Relaxed surfaces of BaSbIn (P3m1)

Miller indices refer to the conventional cell with roughly a = 4.8 Å, c = 5.7 Å. A slab's termination, or an adsorbate's site, needn't be the most stable one. Unless it was free, the lattice is the bulk crystal's, which may come from another functional.

A (01-11) slab (5 Ba, 5 In and 5 Sb atoms), relaxed in r2SCAN+rVV10 with the first 3 atoms held:
15
Lattice="4.765 0 0 -2.3825 6.8408 0 0 0 29.3516" pbc="T T F"
Sb 0 0.609 14.482
Ba 0 4.887 14.696
In 2.382 2.377 14.869
Sb 2.382 2.24 7.9
In 0 3.911 8
Ba 2.382 6.519 8.153
Sb 0 4.95 11.175
Ba 2.382 2.375 11.343
In 2.382 6.668 11.601
Sb 2.382 3.135 17.819
Ba 0 0.573 17.978
In 0 4.892 18.165
Sb 0 5.855 21.009
Ba 2.382 3.285 21.252
In 0 0.635 21.686

A (11-22) slab (9 Ba, 9 In and 9 Sb atoms), relaxed in r2SCAN+rVV10 with the first 11 atoms held:
27
Lattice="7.2438 0 0 0 8.2531 0 0 0 30.9302" pbc="T T F"
In 6.546 2.751 12.263
Sb 4.092 1.376 13.283
Ba 0.888 0 13.649
In 4.979 6.878 14.058
Sb 2.525 5.502 15.078
Ba 6.565 4.127 15.443
In 3.412 2.751 15.852
Sb 0.958 1.376 16.872
Ba 4.998 0 17.238
In 1.844 6.878 17.647
Sb 6.634 5.502 18.667
Sb 1.963 5.479 8.216
Ba 5.845 4.218 8.383
In 2.438 2.714 8.549
Sb 0.032 1.4 9.709
Ba 4.053 8.179 10.02
In 0.885 6.899 10.506
Sb 5.703 5.507 11.537
Ba 2.453 4.142 11.874
Ba 3.392 4.188 18.956
In 0.257 2.72 19.387
Sb 4.947 1.448 20.488
Ba 1.595 8.021 20.814
In 5.592 7.045 21.525
In 2.842 2.611 22.328
Sb 3.261 5.419 22.311
Ba 6.776 4.065 22.381

A (11-20) slab (7 Ba, 7 In and 7 Sb atoms), relaxed in r2SCAN+rVV10:
21
Lattice="5.4559 0 0 0 8.2531 0 0 0 30.0949" pbc="T T F"
In 3.069 6.884 7.604
Ba 5.253 3.805 7.937
Sb 2.421 1.438 7.963
Ba 5.438 0.047 10.145
Sb 2.101 5.511 10.176
In 3.177 2.727 10.451
In 3.19 6.959 12.546
Sb 1.912 1.389 12.726
Ba 5.368 4.243 12.687
In 3.188 2.77 15.047
Sb 2.165 5.589 15.047
Ba 5.23 8.22 15.047
Sb 1.912 1.389 17.369
Ba 5.368 4.243 17.408
In 3.19 6.959 17.549
In 3.177 2.727 19.643
Ba 5.438 0.047 19.95
Sb 2.101 5.511 19.919
Sb 2.421 1.438 22.132
Ba 5.253 3.805 22.158
In 3.069 6.884 22.491

A (12-33) slab (10 Ba, 10 In and 10 Sb atoms), relaxed in r2SCAN+rVV10 with the first 12 atoms held:
30
Lattice="7.2438 0 0 1.5672 12.5091 0 0 0 26.8273" pbc="T T F"
In 1.462 11.615 11.452
Ba 3.048 0.526 11.659
Sb 6.251 1.939 11.824
In 1.462 3.447 12.636
Ba 4.615 4.867 12.843
Sb 7.819 6.281 13.008
In 3.029 7.788 13.82
Ba 6.182 9.208 14.027
Sb 2.142 10.622 14.192
In 4.596 12.13 15.004
Ba 6.182 1.041 15.211
Sb 2.142 2.454 15.375
Sb 2.926 1.336 8.232
Ba 6.448 0.053 8.301
In 4.095 11.052 8.583
In 5.245 3.116 8.81
Ba 1.277 4.213 9.31
Sb 4.39 5.743 9.5
In 6.848 7.236 9.882
Ba 2.764 8.494 10.507
Sb 6.201 10.092 10.595
In 4.612 3.935 16.179
Ba 7.775 5.324 16.404
Sb 3.795 6.805 16.555
Ba 2.221 9.704 17.526
In 6.091 8.258 17.619
Sb 5.431 11.11 17.669
Ba 2.376 1.594 18.648
In 6.238 0.111 18.72
Sb 5.706 2.872 18.671

A (03-32) slab (10 Ba, 10 In and 10 Sb atoms), relaxed in r2SCAN+rVV10 with the first 10 atoms held:
30
Lattice="4.765 0 0 0 18.3309 0 0 0 27.8022" pbc="T T F"
Sb 0 4.314 11.835
In 2.382 5.985 12.533
Ba 0 8.485 12.813
Sb 2.382 11.044 13.063
In 0 12.715 13.761
Ba 2.382 15.215 14.041
Sb 0 17.774 14.291
In 2.382 1.113 14.989
Ba 0 3.613 15.269
Sb 2.382 6.172 15.519
Sb 2.382 2.167 8.13
Ba 0 18.102 8.162
In 0 3.89 8.509
Ba 2.382 6.466 9.141
Sb 0 8.998 9.382
In 2.382 10.642 9.728
Ba 0 13.122 10.401
Sb 2.382 15.873 10.462
In 0 17.447 11.383
Ba 2.382 1.746 11.549
In 0 7.904 16.202
Ba 2.382 10.521 16.557
Sb 0 13.237 16.679
Ba 0 17.231 17.711
In 2.382 14.52 17.842
Sb 2.382 1.475 17.966
In 0 3.015 18.866
Ba 2.382 5.877 18.906
Sb 0 8.388 19.083
In 2.382 9.977 20.247

A (21-33) slab (10 Ba, 10 In and 10 Sb atoms), relaxed in r2SCAN+rVV10 with the first 10 atoms held:
30
Lattice="7.2438 0 0 -1.5672 12.5091 0 0 0 27.6165" pbc="T T F"
Ba 0.888 9.187 12.011
Sb 4.092 2.328 12.636
In 4.979 7.884 12.613
Ba 0.888 1.019 13.195
Sb 2.525 6.669 13.82
In 3.412 12.225 13.797
Ba 6.565 5.36 14.379
In 3.412 4.058 14.981
Sb 0.958 11.01 15.004
Ba 4.998 9.701 15.563
Sb 0.481 10.028 8.278
Ba 4.318 8.812 8.592
In 0.891 7.317 8.9
Sb 0.236 1.878 9.278
Ba 4.156 0.511 9.64
Sb 5.73 6.173 10.312
In -0.609 11.783 10.326
Ba 2.447 4.733 10.708
In 6.585 3.526 11.481
Sb 4.18 10.525 11.533
In 1.793 8.41 16.048
Sb 0.842 2.9 16.341
Ba 4.718 1.235 16.793
Sb -0.588 7.166 17.582
In 1.459 0.372 17.695
In 5.96 4.32 17.922
Ba 2.654 5.646 17.883
Sb 4.806 11.336 18.708
Ba 1.145 10.071 18.923
In 4.372 8.506 19.002

A (11-23) slab (10 Ba, 10 In and 10 Sb atoms), relaxed in r2SCAN+rVV10 with the first 12 atoms held:
30
Lattice="8.2531 0 0 4.1266 8.9918 0 0 0 30.0276" pbc="T T F"
Ba 8.253 3.241 12.237
Sb 6.878 6.453 12.518
In 9.629 7.167 13.454
Ba 4.127 1.347 13.682
Sb 2.751 4.559 13.964
In 5.502 5.273 14.9
Ba 4.127 8.445 15.128
Sb 6.878 2.665 15.409
In 9.629 3.38 16.345
Ba 8.253 6.551 16.574
Sb 2.751 0.771 16.855
In 5.502 1.486 17.791
Ba 8.093 0.494 7.993
Sb 6.944 3.555 8.554
In 9.802 3.762 8.946
Sb 2.797 1.119 9.381
Ba 8.203 6.861 9.444
In 5.49 1.876 10.532
Ba 4.23 5.089 10.814
Sb 11.006 8.266 10.887
In 1.388 0.054 11.863
Ba 4.098 4.682 18.005
Sb 10.935 7.861 18.259
Ba 8.422 2.572 19.445
In 5.337 8.277 19.465
Sb 6.977 5.849 19.666
Ba 4.114 0.467 20.772
In 9.861 6.395 21.026
Sb 2.844 3.778 21.095
In 5.681 3.662 21.245

A (01-11) slab (10 Ba, 10 In and 10 Sb atoms), relaxed in r2SCAN+rVV10 with the first 12 atoms held:
30
Lattice="7.2438 0 0 3.1344 8.9997 0 0 0 32.256" pbc="T T F"
Sb 2.142 4.3 14.096
Sb 3.709 8.8 14.096
Ba 6.182 2.893 14.309
Ba 7.749 7.392 14.309
In 3.029 1.468 14.482
In 4.596 5.968 14.482
Sb 3.709 1.231 17.387
Sb 5.276 5.731 17.387
Ba 2.073 4.324 17.6
Ba 3.64 8.824 17.6
In 6.163 2.899 17.774
In 7.73 7.399 17.774
In 6.129 0.383 8.559
Sb 6.106 2.855 10.82
Sb 7.649 7.497 10.826
In 8.52 4.64 10.858
Ba 2.866 1.564 11.078
Ba 4.498 5.97 11.05
In 6.969 0.062 11.341
Sb 6.814 2.686 20.692
Sb 8.458 7.143 20.688
Ba 3.664 1.234 20.855
Ba 5.179 5.786 21.037
In 3.649 8.879 21.028
In 2.054 4.283 21.065
Sb 4.714 8.452 23.749
Sb 3.014 4.025 23.83
Ba 7.153 2.471 24.053
Ba 8.762 7.166 24.062
In 3.709 1.285 24.459

A (02-21) slab (8 Ba, 8 In and 8 Sb atoms), relaxed in r2SCAN+rVV10 with the first 10 atoms held:
24
Lattice="4.765 0 0 -2.3825 11.6661 0 0 0 30.6975" pbc="T T F"
Sb 0 3.871 12.278
In 2.382 5.459 13.148
Ba 0 7.915 13.69
Sb 2.382 10.434 14.208
In 2.382 0.355 15.078
Ba 0 2.812 15.62
Sb 2.382 5.33 16.138
In 0 6.918 17.008
Ba 2.382 9.375 17.549
Sb 2.382 0.227 18.068
Ba 2.382 11.463 8.165
Sb 2.382 2.194 8.353
In 0 3.861 8.89
Ba 2.382 6.281 9.876
Sb 0.001 9.01 10.179
In 2.383 10.446 11.292
Ba 2.382 1.351 11.723
In 0 1.863 18.918
Ba 2.382 4.391 19.567
Sb 0 7.044 19.974
In 2.383 8.361 21.139
Ba 0 11.166 21.396
Sb 0 1.998 21.83
In 2.383 3.41 23.203

A (02-23) slab (20 Ba, 20 In and 20 Sb atoms), relaxed in r2SCAN+rVV10 with the first 22 atoms held:
60
Lattice="9.5299 0 0 -2.3825 16.5023 0 0 0 29.4431" pbc="T T F"
Sb 2.382 8.584 12.637
Sb 7.147 8.584 12.637
In 0 10.394 12.663
In 4.765 10.394 12.663
Ba 0 6.115 13.357
Ba 4.765 6.115 13.357
Sb 0 1.88 14.001
Sb 4.765 1.88 14.001
In 2.382 3.691 14.028
In 7.147 3.691 14.028
Ba 0 15.914 14.722
Ba 4.765 15.914 14.722
Sb 0 11.679 15.366
Sb 4.765 11.679 15.366
In 2.382 13.49 15.392
In 7.147 13.49 15.392
Ba 2.382 9.211 16.086
Ba 7.147 9.211 16.086
Sb 2.382 4.976 16.73
Sb 7.147 4.976 16.73
In 0 6.787 16.756
In 4.765 6.787 16.756
In 0.277 13.564 8.158
In 4.496 13.562 8.167
Ba 7.151 15.54 8.331
Sb 2.387 11.707 8.614
Sb 7.147 12.035 8.609
Ba -0.077 9.532 9.316
Ba 4.842 9.515 9.324
In 7.162 6.985 9.813
In 2.368 7.063 9.83
Sb 0.014 5.345 9.99
Sb 4.752 5.393 9.984
Ba 2.418 2.981 10.685
Ba 7.112 2.993 10.681
In 4.769 0.474 11.03
Sb -0.04 15.295 11.24
Sb 4.805 15.289 11.242
In -0.004 0.585 11.36
Ba 2.382 12.83 11.888
Ba 7.148 12.8 11.925
Ba 0 2.509 17.413
Ba 4.765 2.525 17.416
In 2.41 0.057 18.125
In 7.119 0.058 18.125
Sb 2.383 14.738 18.172
Sb 7.146 14.767 18.228
Ba 0.029 12.296 18.728
Ba 4.736 12.292 18.728
Sb -0.005 8.244 19.364
Sb 4.77 8.254 19.357
In 2.378 9.897 19.832
In 7.151 9.935 19.811
Ba 2.388 5.786 20.081
Ba 7.142 5.78 20.083
Sb 2.386 1.691 20.634
Sb 7.145 1.697 20.631
In 0.003 3.372 20.944
In 4.763 3.338 21.116
Ba 7.145 16.026 21.365

A (21-32) slab (10 Ba, 10 In and 10 Sb atoms), relaxed in r2SCAN+rVV10 with the first 10 atoms held:
30
Lattice="7.2438 0 0 -0.975 10.9378 0 0 0 29.1975" pbc="T T F"
Sb 3.152 5.459 12.138
In 3.832 8.183 13.173
Ba 6.355 4.661 13.316
Sb 1.585 1.168 13.492
In 2.265 3.891 14.527
Ba 4.788 0.37 14.67
Sb 6.286 7.814 14.846
In -0.277 10.538 15.881
Ba 2.246 7.016 16.024
Sb 4.719 3.523 16.2
Ba -0.856 10.895 8.155
Sb 1.173 7.731 8.355
In 2.571 10.177 8.75
Ba 4.647 6.719 9.258
Sb -0.173 3.164 9.437
In 0.678 5.788 10.462
Ba 3.185 2.362 10.576
Sb 4.606 9.825 10.856
In 6.371 1.606 11.827
Ba 0.696 8.961 11.936
In 5.45 6.268 17.231
Ba 0.707 2.738 17.341
Sb 2.196 10.104 17.621
In 3.823 1.78 18.788
Ba 5.953 9.405 18.948
Sb 0.573 5.949 19.042
In 2.77 7.853 19.589
Ba 4.633 4.711 20.208
Sb 6.345 1.634 20.266
In 1.375 3.377 20.869

A (12-32) slab (10 Ba, 10 In and 10 Sb atoms), relaxed in r2SCAN+rVV10 with the first 12 atoms held:
30
Lattice="7.2438 0 0 0.975 10.9378 0 0 0 28.7132" pbc="T T F"
Ba 1.481 1.887 11.962
In 5.571 3.193 12.556
Sb 3.117 4.9 12.689
Ba 7.157 6.178 13.316
In 4.004 7.484 13.91
Sb 1.55 9.191 14.043
Ba 5.59 10.469 14.67
In 1.462 0.838 15.264
Sb 6.251 2.545 15.397
Ba 3.048 3.823 16.024
In 7.138 5.129 16.618
Sb 4.684 6.836 16.751
Ba 7.669 10.705 8.203
Sb 1.37 2.822 8.55
In 3.025 0.495 8.703
Ba 5.398 4.079 9.324
In 2.238 5.484 9.553
Sb 7.161 7.273 9.859
Ba 3.952 8.331 10.616
Sb 4.757 0.65 11.183
In 8.075 9.692 11.301
Ba 1.566 8.181 17.402
In 5.65 9.391 17.897
Sb 2.348 0.321 18.023
Ba 6.379 1.354 18.855
Sb 0.78 4.545 19.343
In 3.068 2.757 19.54
Ba 4.966 6.032 20.116
Sb 6.713 8.992 20.515
In 1.6 7.156 20.864
